Relaxed structures: P21/m TiS3(001) on Fd-3m Ge(111)

4 cells of TiS3(001) on 5 of Ge(111), with [010] along [1-21]; the film is strained by +1.8% and +0.3% in the plane and −0.4% along its normal. The learned potential PET-MAD placed the film on the substrate, for up to three pairs of terminations. DFT then relaxed up to 6 Å on each side of the interface, with the rest of the substrate held and the rest of the film rigid, and the same atoms of each slab alone.

The interface (70 Ge, 5 H, 72 S and 24 Ti atoms), relaxed in r2SCAN+rVV10:
171
Lattice="0 6.9296 0 -10.002 -3.4648 0 0 0 60.48" pbc="T T F"
H -7.991 -2.309 6.608
H -9.992 1.156 6.608
H -5.991 1.156 6.608
H -1.99 1.156 6.608
H -3.99 4.621 6.608
Ge -7.993 -2.308 8.15
Ge -9.993 1.157 8.15
Ge -5.992 1.157 8.15
Ge -1.992 1.157 8.15
Ge -3.992 4.622 8.15
Ge -9.994 -1.153 8.929
Ge -5.993 -1.153 8.929
Ge -7.994 2.312 8.929
Ge -3.993 2.312 8.929
Ge -1.992 5.776 8.929
Ge -9.995 -1.154 11.374
Ge -5.994 -1.154 11.374
Ge -7.994 2.31 11.374
Ge -3.993 2.311 11.374
Ge -1.993 5.775 11.374
Ge -7.995 0 12.196
Ge -3.994 0 12.196
Ge -9.995 3.465 12.196
Ge -5.994 3.465 12.196
Ge -1.993 3.465 12.196
Ge -8.002 0 14.645
Ge -4.001 0 14.645
Ge 0 0 14.645
Ge -6.001 3.465 14.645
Ge -2 3.465 14.645
Ge -8.002 -2.31 15.462
Ge -6.001 1.155 15.462
Ge -2 1.155 15.462
Ge -4.001 4.62 15.462
Ge 0 4.62 15.462
Ge -8.002 -2.31 17.912
Ge -6.001 1.155 17.912
Ge -2 1.155 17.912
Ge -4.001 4.62 17.912
Ge 0 4.62 17.912
Ge -6.001 -1.155 18.729
Ge -8.002 2.31 18.729
Ge -4.001 2.31 18.729
Ge 0 2.31 18.729
Ge -2 5.775 18.729
Ge -6.001 -1.155 21.179
Ge -8.002 2.31 21.179
Ge -4.001 2.31 21.179
Ge 0 2.31 21.179
Ge -2 5.775 21.179
Ge -8.002 0 21.995
Ge -4.001 0 21.995
Ge 0 0 21.995
Ge -6.001 3.465 21.995
Ge -2 3.465 21.995
Ge -9.995 -3.455 24.44
Ge -7.97 -0.002 24.45
Ge -4.032 -0.014 24.447
Ge -2.026 3.478 24.433
Ge -6.017 3.458 24.465
Ge -9.991 1.146 25.181
Ge -2.023 1.152 25.183
Ge -8.006 -2.298 25.309
Ge -5.99 1.166 25.346
Ge -4.025 4.615 25.301
Ge -2.059 1.126 27.6
Ge -0.029 4.606 27.599
Ge -8.051 -2.273 27.797
Ge -3.988 4.63 27.774
Ge -5.97 1.187 27.855
Ge -0.146 2.321 28.429
Ge -8.072 2.304 28.455
Ge -1.947 5.793 28.465
Ge -6.012 -1.146 28.61
Ge -3.9 2.332 28.617
S -0.549 2.423 30.694
S -8.337 2.433 30.794
S -1.244 5.9 30.825
S -8.415 -0.989 30.9
S -5.913 -1.019 30.925
S -3.473 -0.988 30.897
S -3.49 2.434 30.86
S -6.172 2.489 30.944
Ti -2.295 0.618 32.31
Ti -7.265 0.73 32.34
Ti -7.277 4.223 32.341
Ti -2.322 4.351 32.365
S -9.793 -2.755 33.225
S -9.803 0.75 33.225
S -4.801 0.728 33.255
S -4.798 4.201 33.259
S -2.278 2.47 33.994
S -7.303 -0.995 34.098
S -7.306 2.469 34.088
S -2.343 5.953 34.133
Ti -9.809 -0.997 34.999
Ti -4.808 -0.997 34.999
Ti -9.809 2.468 34.999
Ti -4.808 2.468 34.999
S -8.789 -2.705 36.48
S -5.818 0.702 36.497
S -0.817 0.702 36.497
S -8.789 0.76 36.48
S -3.788 0.76 36.48
S -5.818 4.167 36.497
S -3.788 4.225 36.48
S -0.817 4.167 36.497
S -7.441 -0.979 39.539
S -7.441 2.486 39.539
S -2.441 2.486 39.539
S -2.441 5.951 39.539
S -9.471 -1.016 39.567
S -4.47 -1.016 39.567
S -9.471 2.449 39.567
S -4.47 2.449 39.567
Ti -8.449 -2.73 41.042
Ti -8.449 0.735 41.042
Ti -3.448 0.735 41.042
Ti -3.448 4.199 41.042
S -5.951 0.735 41.942
S -0.95 0.735 41.942
S -5.951 4.2 41.942
S -0.95 4.2 41.942
S -8.45 -0.997 42.798
S -3.449 -0.997 42.798
S -8.45 2.468 42.798
S -3.449 2.468 42.798
Ti -5.948 -0.997 43.699
Ti -5.948 2.468 43.699
Ti -0.947 2.468 43.699
Ti -0.947 5.933 43.699
S -9.929 -2.705 45.18
S -6.958 0.702 45.197
S -1.957 0.702 45.197
S -9.929 0.76 45.18
S -4.928 0.76 45.18
S -6.958 4.167 45.197
S -4.928 4.225 45.18
S -1.957 4.167 45.197
S -8.581 -0.979 48.239
S -3.58 -0.979 48.239
S -8.581 2.486 48.239
S -3.58 2.486 48.239
S -5.61 -1.016 48.267
S -5.61 2.449 48.267
S -0.609 2.449 48.267
S -0.609 5.914 48.267
Ti -9.589 -2.73 49.742
Ti -9.589 0.734 49.742
Ti -4.588 0.734 49.742
Ti -4.588 4.199 49.742
S -7.087 0.735 50.637
S -2.086 0.736 50.637
S -7.087 4.2 50.637
S -2.086 4.2 50.637
S -9.586 -0.997 51.48
S -4.585 -0.997 51.48
S -9.586 2.468 51.48
S -4.585 2.468 51.48
Ti -7.086 -0.998 52.383
Ti -7.086 2.467 52.383
Ti -2.086 2.467 52.383
Ti -2.086 5.932 52.383
S -8.103 -2.741 53.861
S -8.103 0.724 53.861
S -6.073 0.747 53.869
S -3.102 0.724 53.861
S -1.072 0.747 53.869
S -6.073 4.212 53.869
S -3.102 4.189 53.861
S -1.072 4.212 53.869

The strained slab of P21/m TiS3(001) alone (72 S and 24 Ti atoms), relaxed in r2SCAN+rVV10:
96
Lattice="0 6.9296 0 -10.002 -3.4648 0 0 0 38.4" pbc="T T F"
S -8.382 -0.961 7.691
S -6.348 -0.967 7.686
S -3.381 -0.961 7.691
S -8.382 2.504 7.691
S -6.348 2.498 7.686
S -3.381 2.504 7.691
S -1.347 2.498 7.686
S -1.347 5.963 7.686
Ti -7.363 0.769 9.176
Ti -2.362 0.768 9.176
Ti -7.363 4.233 9.176
Ti -2.362 4.233 9.176
S -9.865 -2.697 10.075
S -9.865 0.768 10.075
S -4.864 0.768 10.075
S -4.864 4.233 10.075
S -7.362 -0.964 10.934
S -7.362 2.501 10.934
S -2.361 2.501 10.934
S -2.361 5.965 10.934
Ti -9.864 -0.962 11.83
Ti -4.863 -0.962 11.83
Ti -9.864 2.502 11.83
Ti -4.863 2.502 11.83
S -8.844 -2.67 13.312
S -5.873 0.736 13.328
S -0.872 0.736 13.328
S -8.844 0.795 13.312
S -3.843 0.795 13.312
S -5.873 4.201 13.328
S -0.872 4.201 13.328
S -3.843 4.259 13.312
S -9.526 -0.981 16.398
S -4.525 -0.981 16.398
S -7.497 -0.944 16.37
S -9.526 2.484 16.398
S -7.497 2.521 16.37
S -4.525 2.484 16.398
S -2.496 2.521 16.37
S -2.496 5.986 16.37
Ti -8.504 -2.696 17.873
Ti -8.504 0.769 17.873
Ti -3.503 0.769 17.873
Ti -3.503 4.234 17.873
S -6.006 0.769 18.773
S -1.005 0.769 18.773
S -6.006 4.234 18.773
S -1.005 4.234 18.773
S -8.505 -0.963 19.629
S -3.504 -0.963 19.629
S -8.505 2.502 19.629
S -3.504 2.502 19.629
Ti -6.003 -0.962 20.53
Ti -6.003 2.502 20.53
Ti -1.002 2.502 20.53
Ti -1.002 5.967 20.53
S -9.984 -2.67 22.011
S -7.013 0.736 22.028
S -2.012 0.736 22.028
S -9.984 0.795 22.011
S -4.983 0.795 22.011
S -7.013 4.201 22.028
S -2.012 4.201 22.028
S -4.983 4.259 22.011
S -5.665 -0.981 25.098
S -8.637 -0.944 25.07
S -3.636 -0.944 25.07
S -8.637 2.521 25.07
S -5.665 2.484 25.098
S -3.636 2.521 25.07
S -0.664 2.484 25.098
S -0.664 5.948 25.098
Ti -9.644 -2.696 26.573
Ti -9.644 0.769 26.573
Ti -4.643 0.769 26.573
Ti -4.643 4.234 26.573
S -7.142 0.77 27.468
S -2.141 0.77 27.468
S -7.142 4.235 27.468
S -2.141 4.235 27.468
S -9.642 -0.962 28.312
S -4.641 -0.962 28.312
S -9.642 2.503 28.312
S -4.641 2.503 28.312
Ti -7.142 -0.963 29.214
Ti -7.142 2.501 29.214
Ti -2.141 2.501 29.214
Ti -2.141 5.966 29.214
S -8.159 -2.707 30.692
S -8.159 0.758 30.692
S -6.128 0.782 30.7
S -3.158 0.758 30.692
S -1.127 0.782 30.7
S -6.128 4.247 30.7
S -3.158 4.223 30.692
S -1.127 4.247 30.7
